Relaxed surfaces of Sc2AlB2 (Cmmm)

Miller indices refer to the conventional cell with roughly a = 3.2 Å, b = 11.8 Å, c = 3.6 Å. A slab's termination, or an adsorbate's site, needn't be the most stable one. Unless it was free, the lattice is the bulk crystal's, which may come from another functional.

A (010) slab (2 Al, 4 B and 4 Sc atoms), relaxed in RPBE with the first 6 atoms held:
10
Lattice="3.2023 0 0 0 3.64 0 0 0 25.0967" pbc="T T F"
Sc 0 0 6.223
B 1.601 1.82 7.082
B 0 1.82 7.896
Sc 1.601 0 8.803
Al 0 1.82 10.467
Sc 1.601 0 12.13
B 0 1.82 13.02
B 1.601 1.82 13.841
Sc 0 0 14.763
Al 1.601 1.82 16.315

A (010) slab with H added as an adsorbate (8 Al, 16 B, 1 H and 16 Sc atoms), relaxed in RPBE with the first 24 atoms held:
41
Lattice="0 7.2799 0 -6.4046 -3.64 0 0 0 25.0967" pbc="T T F"
Sc -3.202 0 6.223
Sc 0 0 6.223
Sc -3.202 3.64 6.223
Sc 0 3.64 6.223
B -4.803 -1.82 7.082
B -4.803 1.82 7.082
B -1.601 1.82 7.082
B -1.601 5.46 7.082
B -3.202 -1.82 7.896
B -3.202 1.82 7.896
B 0 1.82 7.896
B 0 5.46 7.896
Sc -4.803 0 8.803
Sc -1.601 0 8.803
Sc -4.803 3.64 8.803
Sc -1.601 3.64 8.803
Al -3.202 -1.82 10.467
Al -3.202 1.82 10.467
Al 0 1.82 10.467
Al 0 5.46 10.467
Sc -4.803 0 12.13
Sc -1.601 0 12.13
Sc -4.803 3.64 12.13
Sc -1.601 3.64 12.13
B -3.202 1.822 13.019
B -0.001 1.818 13.019
B -3.202 5.458 13.019
B -0.001 5.463 13.02
B -4.804 -1.817 13.845
B -4.804 1.817 13.846
B -1.601 1.82 13.84
B -1.602 5.46 13.84
Sc -3.179 0 14.737
Sc -0.024 3.64 14.737
Sc -6.371 3.64 14.781
Sc -3.236 3.64 14.779
H -4.801 3.641 16.241
Al -4.803 -1.657 16.266
Al -4.803 1.656 16.267
Al -1.601 1.823 16.283
Al -1.603 5.459 16.283

A (010) slab with H added as an adsorbate (8 Al, 16 B, 1 H and 16 Sc atoms), relaxed in RPBE with the first 24 atoms held:
41
Lattice="0 7.2799 0 -6.4046 -3.64 0 0 0 25.0967" pbc="T T F"
Al -4.803 -1.82 6.281
Al -4.803 1.82 6.281
Al -1.601 1.82 6.281
Al -1.601 5.46 6.281
Sc -3.202 0 7.834
Sc 0 0 7.834
Sc -3.202 3.64 7.834
Sc 0 3.64 7.834
B -4.803 -1.82 8.756
B -4.803 1.82 8.756
B -1.601 1.82 8.756
B -1.601 5.46 8.756
B -3.202 -1.82 9.576
B -3.202 1.82 9.576
B 0 1.82 9.576
B 0 5.46 9.576
Sc -4.803 0 10.467
Sc -1.601 0 10.467
Sc -4.803 3.64 10.467
Sc -1.601 3.64 10.467
Al -3.202 -1.82 12.13
Al -3.202 1.82 12.13
Al 0 1.82 12.13
Al 0 5.46 12.13
Sc -4.805 -0.002 13.789
Sc -1.586 -0.002 13.834
Sc -4.805 3.639 13.826
Sc -1.619 3.639 13.834
B -3.2 1.817 14.714
B -0.007 1.822 14.714
B -3.198 5.461 14.713
B -0.006 5.457 14.713
B -4.804 -1.788 15.478
B -4.806 1.785 15.478
B -1.603 1.818 15.55
B -1.602 5.459 15.552
Sc -3.193 -0.003 16.381
Sc -0.012 3.64 16.381
Sc -6.324 3.64 16.472
Sc -3.286 3.638 16.472
H -4.806 3.638 17.827

A (010) slab with OH added as an adsorbate (8 Al, 16 B, 1 H, 1 O and 16 Sc atoms), relaxed in RPBE with the first 24 atoms held:
42
Lattice="0 7.2799 0 -6.4046 -3.64 0 0 0 25.0967" pbc="T T F"
Al -4.803 -1.82 6.281
Al -4.803 1.82 6.281
Al -1.601 1.82 6.281
Al -1.601 5.46 6.281
Sc -3.202 0 7.834
Sc 0 0 7.834
Sc -3.202 3.64 7.834
Sc 0 3.64 7.834
B -4.803 -1.82 8.756
B -4.803 1.82 8.756
B -1.601 1.82 8.756
B -1.601 5.46 8.756
B -3.202 -1.82 9.576
B -3.202 1.82 9.576
B 0 1.82 9.576
B 0 5.46 9.576
Sc -4.803 0 10.467
Sc -1.601 0 10.467
Sc -4.803 3.64 10.467
Sc -1.601 3.64 10.467
Al -3.202 -1.82 12.13
Al -3.202 1.82 12.13
Al 0 1.82 12.13
Al 0 5.46 12.13
Sc -4.804 0.001 13.818
Sc -1.62 0 13.835
Sc -4.804 3.644 13.788
Sc -1.584 3.64 13.835
B -3.201 1.813 14.727
B -0.005 1.819 14.718
B -3.199 5.459 14.718
B -0.003 5.453 14.727
B -4.804 -1.847 15.478
B -4.804 1.862 15.486
B -1.604 1.817 15.55
B -1.6 5.457 15.551
Sc -0.005 0.003 16.385
Sc -3.199 3.643 16.385
Sc -6.315 -0.015 16.509
Sc -3.293 -0.015 16.509
O -4.804 -0.053 18.07
H -4.804 0.735 18.642

A (010) slab with OH added as an adsorbate (8 Al, 16 B, 1 H, 1 O and 16 Sc atoms), relaxed in RPBE with the first 24 atoms held:
42
Lattice="0 7.2799 0 -6.4046 -3.64 0 0 0 25.0967" pbc="T T F"
Al -4.803 -1.82 6.281
Al -4.803 1.82 6.281
Al -1.601 1.82 6.281
Al -1.601 5.46 6.281
Sc -3.202 0 7.834
Sc 0 0 7.834
Sc -3.202 3.64 7.834
Sc 0 3.64 7.834
B -4.803 -1.82 8.756
B -4.803 1.82 8.756
B -1.601 1.82 8.756
B -1.601 5.46 8.756
B -3.202 -1.82 9.576
B -3.202 1.82 9.576
B 0 1.82 9.576
B 0 5.46 9.576
Sc -4.803 0 10.467
Sc -1.601 0 10.467
Sc -4.803 3.64 10.467
Sc -1.601 3.64 10.467
Al -3.202 -1.82 12.13
Al -3.202 1.82 12.13
Al 0 1.82 12.13
Al 0 5.46 12.13
Sc -4.804 0 13.807
Sc -1.587 0 13.826
Sc -4.817 3.64 13.826
Sc -1.601 3.64 13.807
B -3.202 -1.82 14.706
B -3.203 1.82 14.706
B 0 1.822 14.715
B 0 5.458 14.716
B -4.799 -1.803 15.52
B -4.801 1.804 15.521
B -1.605 1.837 15.52
B -1.604 5.444 15.521
Sc -3.204 0 16.389
Sc -3.201 3.64 16.389
Sc 0 3.639 16.39
Sc 0 0 16.58
O 0 0.01 18.512
H 0 7.262 19.473
